Relaxed structures: C2/m NbAs2(001) on F-43m InP(110)

6 cells of NbAs2(001) on 4 of InP(110), with [110] along [1-1-1]; the film is strained by +2.7% and −0.2% in the plane and −0.8% along its normal. The learned potential PET-MAD placed the film on the substrate, for up to three pairs of terminations. DFT then relaxed up to 6 Å on each side of the interface, with the rest of the substrate held and the rest of the film rigid, and the same atoms of each slab alone.

The interface (48 As, 44 In, 24 Nb and 44 P atoms), relaxed in r2SCAN+rVV10:
160
Lattice="8.3241 5.886 0 -8.3241 5.886 0 0 0 48" pbc="T T F"
P -2.083 4.235 6.62
P 2.079 4.235 6.62
P -2.083 10.121 6.62
P 2.079 10.121 6.62
In -4.165 5.468 7.281
In -0.003 5.468 7.281
In 4.159 5.468 7.281
In -0.003 11.354 7.281
In -2.079 2.93 8.841
In 2.084 2.93 8.841
In -2.079 8.816 8.841
In 2.084 8.816 8.841
P 0.002 1.466 8.941
P -4.16 7.352 8.941
P 0.002 7.352 8.941
P 4.164 7.352 8.941
P -2.08 4.383 10.974
P 2.082 4.383 10.974
In -4.16 5.865 11.034
In 0.002 5.865 11.034
In 4.164 5.865 11.034
P -2.08 10.269 10.974
P 2.082 10.269 10.974
In 0.002 11.752 11.034
P 0 1.472 13.081
In -2.081 2.943 13.081
In 2.081 2.943 13.081
P -4.162 7.357 13.081
P 0 7.358 13.081
P 4.162 7.357 13.081
In -2.081 8.829 13.081
In 2.081 8.829 13.081
In 0 0 15.162
P -6.243 4.414 15.162
P -2.081 4.415 15.162
P 2.081 4.415 15.162
P 6.243 4.414 15.162
In -4.162 5.886 15.162
In 0 5.886 15.162
In 4.162 5.886 15.162
P 0 1.472 17.243
In -2.081 2.943 17.243
In 2.081 2.943 17.243
P -4.162 7.357 17.243
P 0 7.358 17.243
P 4.162 7.357 17.243
In -2.081 8.829 17.243
In 2.081 8.829 17.243
In 0 0 19.324
P -6.243 4.414 19.324
P -2.081 4.415 19.324
P 2.081 4.415 19.324
P 6.243 4.414 19.324
In -4.162 5.886 19.324
In 0 5.886 19.324
In 4.162 5.886 19.324
P 0 1.472 21.405
In -2.081 2.943 21.405
In 2.081 2.943 21.405
P -4.162 7.357 21.405
P 0 7.358 21.405
P 4.162 7.357 21.405
In -2.081 8.829 21.405
In 2.081 8.829 21.405
P -6.24 4.463 23.446
P 2.142 4.524 23.354
In -0.029 5.802 23.423
P -2.15 4.413 23.481
In 8.248 5.836 23.492
In -4.155 5.945 23.494
In 4.258 5.952 23.567
P -2.09 10.189 23.591
In 1.968 2.974 25.289
In 2.039 8.642 25.306
P -0.176 1.624 25.418
P -4.204 7.448 25.542
P 0.096 7.037 25.611
In -2.249 3.128 25.688
In -1.865 8.647 25.689
P 4.164 7.274 25.789
P 1.482 10.103 27.354
P 1.859 3.876 27.641
In -5.184 6.266 27.617
P -0.701 10.031 27.65
P -2.072 4.683 27.791
In 4.226 5.215 27.753
In 0.016 1.265 27.923
In 1.295 6.545 27.913
Nb -0.336 4.25 29.536
Nb 2.3 2.314 29.639
Nb -3.09 6.056 29.58
Nb 0.956 9.13 29.603
Nb 6.59 5.174 29.654
Nb 3.756 7.202 29.74
As -3.383 8.737 30.011
As -1.994 1.953 30.075
As -4.759 3.922 30.159
As -0.582 6.873 30.194
As -7.498 5.882 30.289
As 2.239 4.965 30.366
As -2.103 4.675 31.619
As -4.867 6.658 31.605
As 0.637 2.749 31.654
As 4.822 5.685 31.659
As 2.001 7.655 31.668
As -0.73 9.616 31.666
Nb 3.252 3.407 32.237
Nb 7.371 6.4 32.225
Nb -2.306 7.359 32.226
Nb 4.606 8.343 32.237
Nb 1.858 10.28 32.25
Nb 0.419 5.401 32.253
As -1.831 2.19 34.122
As -4.591 4.148 34.128
As 2.342 5.11 34.119
As -7.372 6.104 34.112
As -0.448 7.09 34.118
As -3.194 9.042 34.106
As 2.385 2.232 34.495
As -0.39 4.194 34.495
As 6.547 5.175 34.495
As -3.165 6.156 34.495
As 3.772 7.137 34.495
As 0.997 9.099 34.495
Nb 1.499 3.939 36.354
Nb -1.275 5.901 36.354
Nb 5.661 6.882 36.354
Nb -4.05 7.863 36.354
Nb 2.887 8.844 36.354
Nb 0.112 10.806 36.354
As -0.078 1.707 36.903
As -2.852 3.669 36.903
As 4.085 4.65 36.903
As -5.627 5.631 36.903
As 1.31 6.612 36.903
As -1.465 8.574 36.903
As 2.626 2.588 38.481
As -0.149 4.55 38.481
As 6.788 5.531 38.481
As -2.923 6.512 38.481
As 4.013 7.493 38.481
As 1.239 9.455 38.481
Nb -1.732 2.312 38.96
Nb -4.507 4.274 38.96
Nb 2.43 5.255 38.96
Nb -7.281 6.236 38.96
Nb -0.344 7.217 38.96
Nb -3.119 9.179 38.96
As 0.114 1.976 40.999
As -2.661 3.938 40.999
As 4.276 4.919 40.999
As -5.436 5.9 40.999
As 1.501 6.881 40.999
As -1.274 8.843 40.999
As 1.909 4.512 41.434
As -0.866 6.474 41.434
As 6.071 7.455 41.434
As -3.64 8.436 41.434
As 3.297 9.417 41.434
As 0.522 11.379 41.434

The strained slab of C2/m NbAs2(001) alone (48 As and 24 Nb atoms), relaxed in r2SCAN+rVV10:
72
Lattice="8.3241 5.886 0 -8.3241 5.886 0 0 0 25.6" pbc="T T F"
As 1.625 4.113 7.034
As -1.15 6.075 7.034
As 5.787 7.057 7.034
As -3.924 8.037 7.035
As 3.012 9.018 7.034
As 0.237 10.98 7.034
Nb 1.737 1.327 7.391
Nb -1.038 3.289 7.391
Nb 5.899 4.271 7.391
Nb -3.813 5.251 7.391
Nb 3.124 6.232 7.391
Nb 0.35 8.194 7.391
As 0.611 2.677 9.212
As -2.163 4.639 9.212
As 4.773 5.62 9.212
As -4.938 6.601 9.212
As 1.999 7.582 9.212
As -0.776 9.544 9.212
Nb 3.242 3.455 9.318
Nb 0.467 5.417 9.318
Nb 7.404 6.398 9.318
Nb -2.307 7.379 9.318
Nb 4.629 8.36 9.318
Nb 1.855 10.322 9.318
As -1.868 2.115 11.252
As -4.642 4.077 11.252
As 2.294 5.058 11.252
As -7.417 6.039 11.252
As -0.48 7.02 11.252
As -3.255 8.982 11.252
As 2.361 2.195 11.657
As -0.413 4.157 11.657
As 6.523 5.138 11.657
As -3.188 6.119 11.657
As 3.749 7.1 11.657
As 0.974 9.062 11.657
Nb 1.476 3.902 13.515
Nb -1.299 5.864 13.515
Nb 5.638 6.845 13.515
Nb -4.074 7.826 13.515
Nb 2.863 8.807 13.515
Nb 0.089 10.769 13.515
As -0.101 1.67 14.065
As -2.876 3.632 14.065
As 4.061 4.613 14.065
As -5.65 5.594 14.065
As 1.286 6.575 14.065
As -1.488 8.537 14.065
As 2.603 2.551 15.642
As -0.172 4.513 15.642
As 6.765 5.494 15.642
As -2.947 6.475 15.642
As 3.99 7.456 15.642
As 1.215 9.418 15.642
Nb -1.755 2.275 16.122
Nb -4.53 4.237 16.122
Nb 2.407 5.218 16.122
Nb -7.305 6.199 16.122
Nb -0.368 7.18 16.122
Nb -3.143 9.142 16.122
As 0.09 1.94 18.16
As -2.684 3.902 18.16
As 4.253 4.883 18.16
As -5.459 5.864 18.16
As 1.478 6.845 18.16
As -1.297 8.807 18.16
As 1.886 4.476 18.595
As -0.889 6.438 18.595
As 6.048 7.419 18.595
As -3.664 8.4 18.595
As 3.273 9.381 18.595
As 0.498 11.343 18.595

The interface (48 As, 44 In, 24 Nb and 44 P atoms), relaxed in r2SCAN+rVV10:
160
Lattice="8.3241 5.886 0 -8.3241 5.886 0 0 0 50.4" pbc="T T F"
P -2.083 4.235 7.605
P 2.079 4.235 7.605
P -2.083 10.121 7.605
P 2.079 10.121 7.605
In -4.165 5.468 8.266
In -0.003 5.468 8.266
In 4.159 5.468 8.266
In -0.003 11.354 8.266
In -2.079 2.93 9.825
In 2.084 2.93 9.825
In -2.079 8.816 9.825
In 2.084 8.816 9.825
P 0.002 1.466 9.925
P -4.16 7.352 9.925
P 0.002 7.352 9.925
P 4.164 7.352 9.925
P -2.08 4.383 11.959
P 2.082 4.383 11.959
In -4.16 5.865 12.019
In 0.002 5.865 12.019
In 4.164 5.865 12.019
P -2.08 10.269 11.959
P 2.082 10.269 11.959
In 0.002 11.752 12.019
P 0 1.472 14.065
In -2.081 2.943 14.065
In 2.081 2.943 14.065
P -4.162 7.357 14.065
P 0 7.358 14.065
P 4.162 7.357 14.065
In -2.081 8.829 14.065
In 2.081 8.829 14.065
In 0 0 16.146
P -6.243 4.414 16.146
P -2.081 4.415 16.146
P 2.081 4.415 16.146
P 6.243 4.414 16.146
In -4.162 5.886 16.146
In 0 5.886 16.146
In 4.162 5.886 16.146
P 0 1.472 18.227
In -2.081 2.943 18.227
In 2.081 2.943 18.227
P -4.162 7.357 18.227
P 0 7.358 18.227
P 4.162 7.357 18.227
In -2.081 8.829 18.227
In 2.081 8.829 18.227
In 0 0 20.308
P -6.243 4.414 20.308
P -2.081 4.415 20.308
P 2.081 4.415 20.308
P 6.243 4.414 20.308
In -4.162 5.886 20.308
In 0 5.886 20.308
In 4.162 5.886 20.308
P 0 1.472 22.389
In -2.081 2.943 22.389
In 2.081 2.943 22.389
P -4.162 7.357 22.389
P 0 7.358 22.389
P 4.162 7.357 22.389
In -2.081 8.829 22.389
In 2.081 8.829 22.389
P -6.256 4.473 24.392
In 4.215 5.792 24.356
P -2.087 4.409 24.515
P 2.085 4.44 24.452
In -4.157 5.914 24.472
In -0.008 5.898 24.523
In 8.307 5.892 24.499
P -2.044 10.215 24.546
P 4.007 7.366 26.284
In 1.954 8.844 26.388
In -2.117 2.729 26.454
P 0.103 1.548 26.566
In 2.108 3.08 26.587
P -4.21 7.328 26.577
P 0.02 7.238 26.736
In -2.06 8.693 26.716
P 6.349 4.969 28.061
In 4.02 5.869 28.321
P -6.286 4.476 28.44
In -4.014 5.601 28.517
In 0.656 0.708 28.916
P -2.525 3.506 28.862
P 2.057 4.408 28.931
In 0.214 6.624 29.31
As -2.524 7.13 29.944
As 2.577 2.354 30.049
As 4.376 7.912 29.951
As 6.894 5.449 30.191
As 1.258 9.085 30.185
As -0.926 3.559 30.566
Nb 1.693 4.042 31.819
Nb -1.059 6.045 31.905
Nb 6.017 7.182 31.911
Nb -3.786 8.059 31.887
Nb 0.374 10.938 31.909
Nb 3.164 8.998 31.985
As 4.295 4.799 32.399
As 1.537 6.717 32.44
As -2.654 3.887 32.541
As -5.375 5.779 32.456
As -1.205 8.734 32.533
As 0.228 1.829 32.578
As 2.782 2.684 33.919
As 0.026 4.587 33.917
As 6.962 5.594 33.925
As -2.752 6.605 33.933
As 4.2 7.543 33.94
As 1.41 9.519 33.981
Nb 2.603 5.303 34.516
Nb -0.161 7.26 34.533
Nb -2.952 9.254 34.534
Nb -1.553 2.374 34.565
Nb -4.365 4.367 34.581
Nb -7.095 6.277 34.564
As 0.326 2.117 36.406
As -2.449 4.079 36.406
As 4.488 5.06 36.406
As -5.224 6.041 36.406
As 1.713 7.022 36.406
As -1.062 8.984 36.406
As 1.73 4.068 36.773
As -1.045 6.03 36.773
As 5.892 7.011 36.773
As -3.82 7.992 36.773
As 3.117 8.973 36.773
As 0.342 10.935 36.773
Nb -0.535 0.874 38.622
Nb -3.31 2.836 38.622
Nb 3.627 3.817 38.622
Nb -6.085 4.798 38.622
Nb 0.852 5.779 38.622
Nb -1.922 7.741 38.622
As 2.049 1.581 39.194
As -0.726 3.543 39.194
As 6.211 4.524 39.194
As -3.501 5.505 39.194
As 3.436 6.486 39.194
As 0.662 8.448 39.194
As 1.972 4.42 40.769
As -0.803 6.381 40.769
As 6.134 7.363 40.769
As -3.578 8.344 40.769
As 3.359 9.325 40.769
As 0.584 11.287 40.769
Nb 0.393 2.186 41.267
Nb -2.381 4.147 41.267
Nb 4.555 5.128 41.267
Nb -5.156 6.109 41.267
Nb 1.78 7.091 41.267
Nb -0.994 9.053 41.267
As 2.615 2.378 42.699
As -0.16 4.34 42.699
As 6.776 5.321 42.699
As -2.935 6.302 42.699
As 4.002 7.283 42.699
As 1.227 9.245 42.699

The strained slab of C2/m NbAs2(001) alone (48 As and 24 Nb atoms), relaxed in r2SCAN+rVV10:
72
Lattice="8.3241 5.886 0 -8.3241 5.886 0 0 0 25.92" pbc="T T F"
As 1.406 9.43 6.701
As 2.549 2.277 6.848
As -0.308 4.435 6.774
As 6.807 5.441 6.751
As -3.005 2.999 6.937
As -1.882 7.868 6.896
Nb 1.719 4.105 8.423
Nb -3.886 8.131 8.447
Nb 3.133 9.172 8.407
Nb 0.405 11.038 8.41
Nb -0.897 6.13 8.492
Nb 6.003 7.003 8.489
As 4.328 4.868 9.043
As 0.207 1.922 9.087
As -5.336 5.881 9.092
As 1.64 6.858 9.063
As -1.106 8.93 9.092
As -2.462 4.035 9.171
As -2.719 6.651 10.486
As 4.228 7.634 10.496
As 1.461 9.592 10.524
As 2.798 2.754 10.569
As 0.107 4.676 10.567
As 7.056 5.644 10.579
Nb -1.505 2.427 11.124
Nb -4.308 4.393 11.119
Nb 2.651 5.386 11.127
Nb -7.059 6.368 11.125
Nb -0.113 7.343 11.103
Nb -2.93 9.311 11.093
As 0.371 2.178 12.979
As -2.403 4.14 12.979
As 4.533 5.121 12.979
As -5.178 6.102 12.979
As 1.759 7.083 12.979
As -1.016 9.045 12.979
As 1.775 4.129 13.346
As -1 6.091 13.346
As 5.937 7.072 13.346
As -3.774 8.053 13.346
As 3.163 9.034 13.346
As 0.388 10.996 13.346
Nb -0.49 0.935 15.195
Nb -3.264 2.897 15.195
Nb 3.673 3.878 15.195
Nb -6.039 4.859 15.195
Nb 0.898 5.84 15.195
Nb -1.877 7.802 15.195
As 2.095 1.642 15.767
As -0.68 3.604 15.767
As 6.257 4.585 15.767
As -3.455 5.566 15.767
As 3.482 6.547 15.767
As 0.707 8.509 15.767
As -2.145 1.538 17.342
As -4.919 3.499 17.342
As 2.017 4.481 17.342
As -7.694 5.462 17.342
As -0.758 6.442 17.342
As -3.532 8.405 17.342
Nb 0.439 2.247 17.84
Nb -2.336 4.208 17.84
Nb 4.601 5.189 17.84
Nb -5.111 6.17 17.84
Nb 1.826 7.152 17.84
Nb -0.949 9.114 17.84
As 2.66 2.439 19.271
As -0.115 4.401 19.271
As 6.822 5.382 19.271
As -2.889 6.363 19.271
As 4.047 7.344 19.271
As 1.273 9.306 19.271

The interface (48 As, 44 In, 24 Nb and 44 P atoms), relaxed in r2SCAN+rVV10:
160
Lattice="8.3241 5.886 0 -8.3241 5.886 0 0 0 48" pbc="T T F"
P -2.083 4.235 6.795
P 2.079 4.235 6.795
P -2.083 10.121 6.795
P 2.079 10.121 6.795
In -4.165 5.468 7.457
In -0.003 5.468 7.457
In 4.159 5.468 7.457
In -0.003 11.354 7.457
In -2.079 2.93 9.016
In 2.084 2.93 9.016
In -2.079 8.816 9.016
In 2.084 8.816 9.016
P 0.002 1.466 9.116
P -4.16 7.352 9.116
P 0.002 7.352 9.116
P 4.164 7.352 9.116
P -2.08 4.383 11.15
P 2.082 4.383 11.15
P -2.08 10.269 11.15
P 2.082 10.269 11.15
In -4.16 5.865 11.21
In 0.002 5.865 11.21
In 4.164 5.865 11.21
In 0.002 11.752 11.21
P 0 1.472 13.256
In -2.081 2.943 13.256
In 2.081 2.943 13.256
P -4.162 7.357 13.256
P 0 7.358 13.256
P 4.162 7.357 13.256
In -2.081 8.829 13.256
In 2.081 8.829 13.256
In 0 0 15.337
P -6.243 4.414 15.337
P -2.081 4.415 15.337
P 2.081 4.415 15.337
P 6.243 4.414 15.337
In -4.162 5.886 15.337
In 0 5.886 15.337
In 4.162 5.886 15.337
P 0 1.472 17.418
In -2.081 2.943 17.418
In 2.081 2.943 17.418
P -4.162 7.357 17.418
P 0 7.358 17.418
P 4.162 7.357 17.418
In -2.081 8.829 17.418
In 2.081 8.829 17.418
In 0 0 19.499
P -6.243 4.414 19.499
P -2.081 4.415 19.499
P 2.081 4.415 19.499
P 6.243 4.414 19.499
In -4.162 5.886 19.499
In 0 5.886 19.499
In 4.162 5.886 19.499
P 0 1.472 21.58
In -2.081 2.943 21.58
In 2.081 2.943 21.58
P -4.162 7.357 21.58
P 0 7.358 21.58
P 4.162 7.357 21.58
In -2.081 8.829 21.58
In 2.081 8.829 21.58
P -2.068 4.423 23.649
In -4.183 5.843 23.615
In 0.041 5.835 23.616
In 8.313 5.877 23.636
P 2.108 4.361 23.726
In 4.165 5.874 23.658
P -2.094 10.271 23.695
P 2.064 10.293 23.657
P 0.018 7.39 25.604
P 0.016 1.486 25.705
P -4.266 7.202 25.746
P 4.238 7.463 25.671
In -2.193 8.615 25.664
In 2.093 8.793 25.719
In -2 3 25.767
In 2.136 2.945 25.909
In -0.185 11.436 27.408
P -1.882 4.713 27.651
In 4.307 6.024 27.713
P -2.319 10.053 27.72
In -4.265 5.665 27.78
In 0.169 6.192 27.806
P 2.21 4.576 27.889
P 1.92 10.12 27.896
As 2.973 2.208 29.695
As -4.126 2.979 29.831
As 1.596 7.174 29.799
As -0.191 0.294 29.904
As -1.901 4.174 29.915
As -3.026 9.299 29.891
As 0.098 2.768 30.147
As -1.315 7.558 30.082
As 5.385 6.777 30.192
As 1.318 10.066 30.277
As 2.492 4.995 30.375
As -4.264 6.034 30.403
Nb 1.879 3.163 32.045
Nb 4.609 5.076 31.996
Nb -2.258 6.032 32.008
Nb 0.482 8.095 31.972
Nb -0.985 1.202 32.119
Nb -5.086 4.174 32.051
As -1.134 10.303 32.636
As -2.512 3.417 32.704
As 0.298 5.384 32.656
As -6.688 6.395 32.652
As 3.039 7.353 32.656
As -3.859 8.309 32.698
As 0.141 2.641 34.127
As 2.925 4.606 34.108
As -4.021 5.59 34.11
As 5.646 6.532 34.123
As -1.233 7.536 34.061
As 1.521 9.5 34.102
Nb 2.713 1.941 34.708
Nb 5.488 3.903 34.708
Nb -1.449 4.884 34.708
Nb 8.263 5.865 34.708
Nb 1.326 6.846 34.708
Nb 4.101 8.808 34.708
As -2.337 3.18 36.569
As 0.437 5.142 36.569
As -6.499 6.123 36.569
As 3.212 7.104 36.569
As -3.725 8.085 36.569
As -0.95 10.047 36.569
As -0.908 1.153 36.965
As 1.866 3.115 36.965
As -5.07 4.096 36.965
As 4.641 5.077 36.965
As -2.296 6.058 36.965
As 0.479 8.02 36.965
Nb 0.952 1.466 38.886
Nb 3.727 3.428 38.886
Nb -3.21 4.409 38.886
Nb 6.501 5.39 38.886
Nb -0.435 6.371 38.886
Nb 2.339 8.333 38.886
As -0.578 3.634 39.04
As 2.196 5.596 39.04
As -4.74 6.577 39.04
As 4.971 7.558 39.04
As -1.966 8.539 39.04
As 0.809 10.501 39.04
Nb -1.837 2.477 40.917
Nb 0.938 4.439 40.917
Nb -5.999 5.42 40.917
Nb 3.712 6.401 40.917
Nb -3.225 7.382 40.917
Nb -0.45 9.344 40.917
As -0.335 0.329 41.215
As 2.44 2.291 41.215
As -4.497 3.272 41.215
As 5.215 4.253 41.215
As -1.722 5.234 41.215
As 1.053 7.196 41.215

The strained slab of C2/m NbAs2(001) alone (48 As and 24 Nb atoms), relaxed in r2SCAN+rVV10:
72
Lattice="8.3241 5.886 0 -8.3241 5.886 0 0 0 25.6" pbc="T T F"
As -0.434 0.475 6.993
As 2.343 2.437 6.994
As -4.596 3.418 6.993
As 5.116 4.399 6.994
As -1.819 5.381 6.994
As 0.953 7.342 6.994
As -0.036 2.855 7.521
As 2.738 4.817 7.52
As -4.198 5.798 7.521
As 5.512 6.779 7.521
As -1.424 7.761 7.52
As 1.35 9.722 7.521
Nb -0.913 1.155 9.459
Nb 1.862 3.116 9.459
Nb -5.075 4.097 9.459
Nb 4.637 5.078 9.459
Nb -2.3 6.059 9.459
Nb 0.475 8.021 9.459
As -2.489 3.382 10.005
As 0.286 5.344 10.004
As -6.651 6.325 10.005
As 3.061 7.306 10.004
As -3.876 8.287 10.005
As -1.101 10.249 10.004
As 0.155 2.58 11.525
As 2.93 4.542 11.525
As -4.006 5.523 11.525
As 5.705 6.504 11.525
As -1.232 7.485 11.526
As 1.543 9.447 11.525
Nb -1.427 4.824 12.081
Nb 1.348 6.786 12.081
Nb -5.589 7.767 12.081
Nb 4.123 8.748 12.081
Nb -2.814 9.729 12.081
Nb -0.04 11.691 12.081
As -2.315 3.12 13.941
As 0.459 5.082 13.941
As -6.477 6.063 13.941
As 3.234 7.044 13.941
As -3.703 8.025 13.941
As -0.928 9.987 13.941
As -0.886 1.093 14.337
As 1.888 3.054 14.337
As -5.048 4.035 14.337
As 4.663 5.016 14.337
As -2.274 5.998 14.337
As 0.501 7.96 14.337
Nb 0.974 1.405 16.259
Nb 3.749 3.367 16.259
Nb -3.188 4.348 16.259
Nb 6.523 5.329 16.259
Nb -0.413 6.31 16.259
Nb 2.361 8.272 16.259
As -0.557 3.573 16.412
As 2.218 5.535 16.412
As -4.718 6.516 16.412
As 4.993 7.497 16.412
As -1.944 8.478 16.412
As 0.831 10.44 16.412
Nb -1.815 2.417 18.289
Nb 0.959 4.379 18.289
Nb -5.977 5.36 18.289
Nb 3.734 6.341 18.289
Nb -3.203 7.322 18.289
Nb -0.428 9.284 18.289
As -0.313 0.268 18.587
As 2.462 2.23 18.587
As -4.475 3.211 18.587
As 5.237 4.192 18.587
As -1.7 5.173 18.587
As 1.075 7.135 18.587
